Relaxed crystal structures

IrB (F-43m), relaxed in r2SCAN+rVV10:
{"group": "F-43m", "cell": {"a": 4.682}, "sites": [["B", "4a", 0, 0, 0], ["Ir", "4c", 0.25, 0.25, 0.25]]}

RuSi (F-43m), relaxed in r2SCAN+rVV10:
{"group": "F-43m", "cell": {"a": 5.269}, "sites": [["Si", "4a", 0, 0, 0], ["Ru", "4c", 0.25, 0.25, 0.25]]}

CoB (F-43m), relaxed in r2SCAN+rVV10:
{"group": "F-43m", "cell": {"a": 4.34}, "sites": [["B", "4a", 0, 0, 0], ["Co", "4c", 0.25, 0.25, 0.25]]}

RhB (F-43m), relaxed in r2SCAN+rVV10:
{"group": "F-43m", "cell": {"a": 4.626}, "sites": [["B", "4a", 0, 0, 0], ["Rh", "4c", 0.25, 0.25, 0.25]]}
